Relaxed crystal structures

SrGa2B2O7 (Cmcm), relaxed in r2SCAN+rVV10:
{"group": "Cmcm", "cell": {"a": 11.665, "b": 8.351, "c": 5.657}, "sites": [["Sr", "4c", 0, 0.1834, 0.25], ["Ga", "8g", 0.2095, 0.9152, 0.25], ["B", "8g", 0.1093, 0.5963, 0.25], ["O", "4c", 0, 0.6643, 0.25], ["O", "8e", 0.1292, 0, 0], ["O", "8g", 0.1294, 0.4348, 0.25], ["O", "8g", 0.2006, 0.6956, 0.25]]}

SrGa2B2O7 (R-3c), relaxed in r2SCAN+rVV10:
{"group": "R-3c", "cell": {"a": 4.943, "c": 49.447}, "sites": [["Sr", "6b", 0, 0, 0], ["Ga", "12c", 0, 0, 0.2148], ["B", "12c", 0, 0, 0.1333], ["O", "6a", 0, 0, 0.25], ["O", "36f", 0.3717, 0.2942, 0.1988]]}

Na2Ga4O7 (P-31m), relaxed in r2SCAN+rVV10:
{"group": "P-31m", "cell": {"a": 5.064, "c": 6.595}, "sites": [["Na", "2c", "1/3", "2/3", 0], ["Ga", "2d", "1/3", "2/3", 0.5], ["Ga", "2e", 0, 0, 0.2709], ["O", "1a", 0, 0, 0], ["O", "6k", 0.3574, 0, 0.3291]]}

Ca2Ga2GeO7 (P21), relaxed in r2SCAN+rVV10:
{"group": "P2_1", "cell": {"a": 5.158, "b": 7.849, "c": 7.877, "beta": 91.38}, "sites": [["Ca", "2a", 0.0017, 0, 0.3953], ["Ca", "2a", 0.0253, 0.3155, 0.0698], ["Ga", "2a", 0.4696, 0.5222, 0.8973], ["Ga", "2a", 0.4956, 0.6668, 0.2563], ["Ge", "2a", 0.4517, 0.8115, 0.6074], ["O", "2a", 0.1857, 0.0227, 0.1112], ["O", "2a", 0.2156, 0.3071, 0.3916], ["O", "2a", 0.2892, 0.3325, 0.8195], ["O", "2a", 0.2955, 0.565, 0.0936], ["O", "2a", 0.2781, 0.7453, 0.4215], ["O", "2a", 0.2979, 0.0096, 0.6327], ["O", "2a", 0.3027, 0.6862, 0.7625]]}

Sr3Ga2O6 (P1), relaxed in r2SCAN+rVV10:
{"group": "P1", "cell": {"a": 8.118, "b": 8.066, "c": 8.056, "alpha": 90.21, "beta": 90.21, "gamma": 89.19}, "sites": [["Sr", "1a", 0, 0, 0], ["Sr", "1a", 0.4748, 0.0041, 1.0041], ["Sr", "1a", 1.0081, 0.4716, -0.0176], ["Sr", "1a", -0.0203, 1.0326, 0.4825], ["Sr", "1a", -0.015, 0.5131, 0.4706], ["Sr", "1a", 0.4761, 0.9649, 0.5109], ["Sr", "1a", 0.5155, 0.5101, 0.0017], ["Sr", "1a", 0.2494, 0.2594, 0.2469], ["Sr", "1a", 0.7571, 0.7677, 0.7618], ["Ga", "1a", 0.7133, 0.2591, 0.7091], ["Ga", "1a", 0.2503, 0.7134, 0.7303], ["Ga", "1a", 0.7081, 0.7386, 0.2495], ["Ga", "1a", 0.2595, 0.7443, 0.2854], ["Ga", "1a", 0.7425, 0.3012, 0.263], ["Ga", "1a", 0.2859, 0.2789, 0.7383], ["O", "1a", 0.7705, 0.2867, 0.4891], ["O", "1a", 0.2892, 0.4992, 0.7974], ["O", "1a", 0.4799, 0.731, 0.2354], ["O", "1a", 0.2047, 0.7716, 0.5108], ["O", "1a", 0.7845, 0.5245, 0.2119], ["O", "1a", 0.4969, 0.1857, 0.7261], ["O", "1a", 0.8297, 0.0691, 0.7549], ["O", "1a", 0.0492, 0.7449, 0.8261], ["O", "1a", 0.7434, 0.8476, 0.057], ["O", "1a", 0.2232, 0.9597, 0.2252], ["O", "1a", 0.945, 0.2179, 0.2065], ["O", "1a", 0.214, 0.2038, 0.9394], ["O", "1a", 0.7525, 0.4586, 0.812], ["O", "1a", 0.45, 0.8097, 0.7729], ["O", "1a", 0.7652, 0.8114, 0.4566], ["O", "1a", 0.1673, 0.5511, 0.2249], ["O", "1a", 0.5431, 0.2484, 0.1777], ["O", "1a", 0.1804, 0.2509, 0.5405]]}
